Relaxed structures: Fm-3m ScSb(100) on P-4m2 InGaP2(100) [zincblende (110)]

4 cells of ScSb(100) on 3 of InGaP2(100), with [001] along [001]; the film is strained by +1.8% and −2.8% in the plane and +0.4% along its normal. The learned potential PET-MAD placed the film on the substrate, for up to three pairs of terminations. DFT then relaxed up to 6 Å on each side of the interface, with the rest of the substrate held and the rest of the film rigid, and the same atoms of each slab alone.

The interface (18 Ga, 18 In, 36 P, 16 Sb and 16 Sc atoms), relaxed in r2SCAN+rVV10:
104
Lattice="0 5.7092 0 -11.954 0 0 0 0 48" pbc="T T F"
P -7.974 1.449 7.077
P -3.989 1.449 7.077
P -0.005 1.449 7.077
Ga -9.965 2.497 7.771
Ga -5.981 2.497 7.771
Ga -1.996 2.497 7.771
In -11.952 0.016 9.214
In -7.968 0.016 9.214
In -3.983 0.016 9.214
P -9.962 4.179 9.389
P -5.977 4.179 9.389
P -1.992 4.179 9.389
P -11.952 1.523 11.298
P -7.968 1.523 11.298
P -3.983 1.523 11.298
Ga -9.959 2.837 11.362
Ga -5.975 2.837 11.362
Ga -1.99 2.837 11.362
In -7.969 0 13.321
In -3.985 0 13.321
In 0 0 13.321
P -9.962 4.161 13.321
P -5.977 4.161 13.321
P -1.992 4.161 13.321
P -7.969 1.548 15.313
P -3.985 1.548 15.313
P 0 1.548 15.313
Ga -9.962 2.855 15.313
Ga -5.977 2.855 15.313
Ga -1.992 2.855 15.313
In -7.969 0 17.305
In -3.985 0 17.305
In 0 0 17.305
P -9.962 4.161 17.305
P -5.977 4.161 17.305
P -1.992 4.161 17.305
P -7.969 1.548 19.298
P -3.985 1.548 19.298
P 0 1.548 19.298
Ga -9.962 2.855 19.298
Ga -5.977 2.855 19.298
Ga -1.992 2.855 19.298
In -7.969 0 21.29
In -3.985 0 21.29
In 0 0 21.29
P -9.962 4.161 21.29
P -5.977 4.161 21.29
P -1.992 4.161 21.29
P -7.969 1.548 23.282
P -3.985 1.548 23.282
P 0 1.548 23.282
Ga -9.962 2.855 23.282
Ga -5.977 2.855 23.282
Ga -1.992 2.855 23.282
In -11.952 0.017 25.293
In -7.973 0.017 25.293
P -9.963 4.178 25.285
P -5.983 4.168 25.252
P -1.989 4.168 25.252
In -3.986 5.705 25.28
Ga -5.925 2.845 27.219
Ga -2.048 2.845 27.219
P -3.986 1.476 27.295
P -11.947 1.629 27.273
P -7.98 1.629 27.273
Ga -9.964 2.927 27.3
In -7.723 0.011 29.145
In -0.252 0.011 29.145
P -5.965 3.983 29.235
P -2.01 3.983 29.235
P -9.964 4.458 29.291
In -3.987 0.002 29.443
Sb -9.966 3.237 31.523
Sc -6.801 3.513 31.768
Sc -1.177 3.513 31.768
Sc -9.966 0.374 31.905
Sb -7 0.682 31.89
Sb -0.978 0.682 31.89
Sb -3.989 3.513 32.105
Sc -3.989 0.695 32.25
Sb -9.967 0.686 34.812
Sc -7.014 0.67 34.867
Sc -0.965 0.67 34.867
Sc -9.967 3.549 34.914
Sb -7.019 3.528 34.866
Sc -3.99 3.536 34.944
Sb -0.96 3.528 34.866
Sb -3.99 0.676 35.037
Sb -6.979 0.676 37.796
Sb -1.002 0.676 37.796
Sb -9.967 3.531 37.796
Sb -3.99 3.531 37.796
Sc -9.966 0.675 37.892
Sc -3.989 0.675 37.892
Sc -6.977 3.529 37.892
Sc -1 3.529 37.892
Sc -6.979 0.681 40.626
Sc -1.002 0.681 40.626
Sc -9.968 3.535 40.626
Sc -3.99 3.535 40.626
Sb -9.965 0.678 40.94
Sb -3.988 0.678 40.94
Sb -6.977 3.533 40.94
Sb -1 3.533 40.94

The strained slab of Fm-3m ScSb(100) alone (16 Sb and 16 Sc atoms), relaxed in r2SCAN+rVV10:
32
Lattice="0 5.7092 0 -11.954 0 0 0 0 22.4" pbc="T T F"
Sb -6.978 0.695 6.663
Sb -1.001 0.695 6.663
Sb -9.967 3.549 6.663
Sb -3.99 3.549 6.663
Sc -9.967 0.695 6.945
Sc -3.99 0.695 6.945
Sc -6.979 3.549 6.945
Sc -1.002 3.549 6.945
Sc -6.979 0.692 9.668
Sc -1.002 0.692 9.668
Sc -9.968 3.546 9.668
Sc -3.99 3.546 9.668
Sb -9.968 0.692 9.793
Sb -3.991 0.692 9.793
Sb -6.979 3.546 9.793
Sb -1.002 3.546 9.793
Sb -6.98 0.686 12.627
Sb -1.003 0.686 12.627
Sb -9.969 3.541 12.627
Sb -3.991 3.541 12.627
Sc -9.967 0.685 12.723
Sc -3.99 0.685 12.723
Sc -6.979 3.539 12.723
Sc -1.002 3.539 12.723
Sc -6.981 0.691 15.457
Sc -1.004 0.691 15.457
Sc -9.969 3.545 15.457
Sc -3.992 3.545 15.457
Sb -9.967 0.688 15.771
Sb -3.99 0.688 15.771
Sb -6.978 3.543 15.771
Sb -1.001 3.543 15.771

The interface (18 Ga, 18 In, 36 P, 16 Sb and 16 Sc atoms), relaxed in r2SCAN+rVV10:
104
Lattice="0 5.7092 0 -11.954 0 0 0 0 48" pbc="T T F"
P -9.967 3.951 7.215
P -5.983 3.951 7.215
P -1.998 3.951 7.215
In -7.976 5.305 7.781
In -3.991 5.305 7.781
In -0.006 5.305 7.781
Ga -9.96 2.845 9.325
Ga -5.975 2.845 9.325
Ga -1.99 2.845 9.325
P -7.969 1.534 9.354
P -3.984 1.534 9.354
P 0.001 1.534 9.354
P -9.962 4.134 11.354
P -5.978 4.134 11.354
P -1.993 4.134 11.354
In -7.968 5.697 11.386
In -3.984 5.697 11.386
In 0.001 5.697 11.386
P -7.969 1.548 13.355
P -3.985 1.548 13.355
P 0 1.548 13.355
Ga -9.962 2.855 13.355
Ga -5.977 2.855 13.355
Ga -1.992 2.855 13.355
In -7.969 0 15.348
In -3.985 0 15.348
In 0 0 15.348
P -9.962 4.161 15.348
P -5.977 4.161 15.348
P -1.992 4.161 15.348
P -7.969 1.548 17.34
P -3.985 1.548 17.34
P 0 1.548 17.34
Ga -9.962 2.855 17.34
Ga -5.977 2.855 17.34
Ga -1.992 2.855 17.34
In -7.969 0 19.332
In -3.985 0 19.332
In 0 0 19.332
P -9.962 4.161 19.332
P -5.977 4.161 19.332
P -1.992 4.161 19.332
P -7.969 1.548 21.325
P -3.985 1.548 21.325
P 0 1.548 21.325
Ga -9.962 2.855 21.325
Ga -5.977 2.855 21.325
Ga -1.992 2.855 21.325
In -7.969 0 23.317
In -3.985 0 23.317
In 0 0 23.317
P -9.962 4.161 23.317
P -5.977 4.161 23.317
P -1.992 4.161 23.317
P -11.95 1.541 25.321
P -3.989 1.541 25.321
P -7.97 1.558 25.34
Ga -1.993 2.843 25.283
Ga -9.962 2.854 25.297
Ga -5.977 2.854 25.297
P -1.993 4.054 27.281
P -9.947 4.231 27.257
P -5.994 4.231 27.256
In -3.916 5.665 27.302
In -0.071 5.665 27.302
In -7.97 0.084 27.391
Ga -10.179 2.841 29.11
Ga -5.763 2.84 29.11
P -11.931 1.374 29.342
P -4.011 1.374 29.342
P -7.971 1.841 29.415
Ga -1.994 2.883 29.411
Sb -7.971 0.565 31.616
Sb -10.919 3.731 31.693
Sb -5.023 3.731 31.693
Sc -11.116 0.846 31.813
Sc -4.826 0.846 31.813
Sc -7.971 3.413 31.783
Sb -1.994 0.815 32
Sc -1.994 3.713 32.04
Sc -10.933 3.704 34.718
Sc -5.01 3.704 34.718
Sb -7.971 3.752 34.701
Sb -10.925 0.857 34.798
Sc -7.971 0.911 34.782
Sb -5.018 0.857 34.798
Sc -1.994 0.861 34.822
Sb -1.994 3.707 34.885
Sb -7.972 0.867 37.675
Sb -1.995 0.867 37.675
Sb -10.96 3.721 37.675
Sb -4.984 3.721 37.675
Sc -10.959 0.866 37.77
Sc -4.982 0.866 37.77
Sc -7.971 3.72 37.77
Sc -1.994 3.72 37.77
Sc -7.973 0.872 40.505
Sc -1.996 0.872 40.505
Sc -10.961 3.726 40.505
Sc -4.984 3.726 40.505
Sb -10.959 0.869 40.819
Sb -4.982 0.869 40.819
Sb -7.97 3.724 40.819
Sb -1.993 3.724 40.819
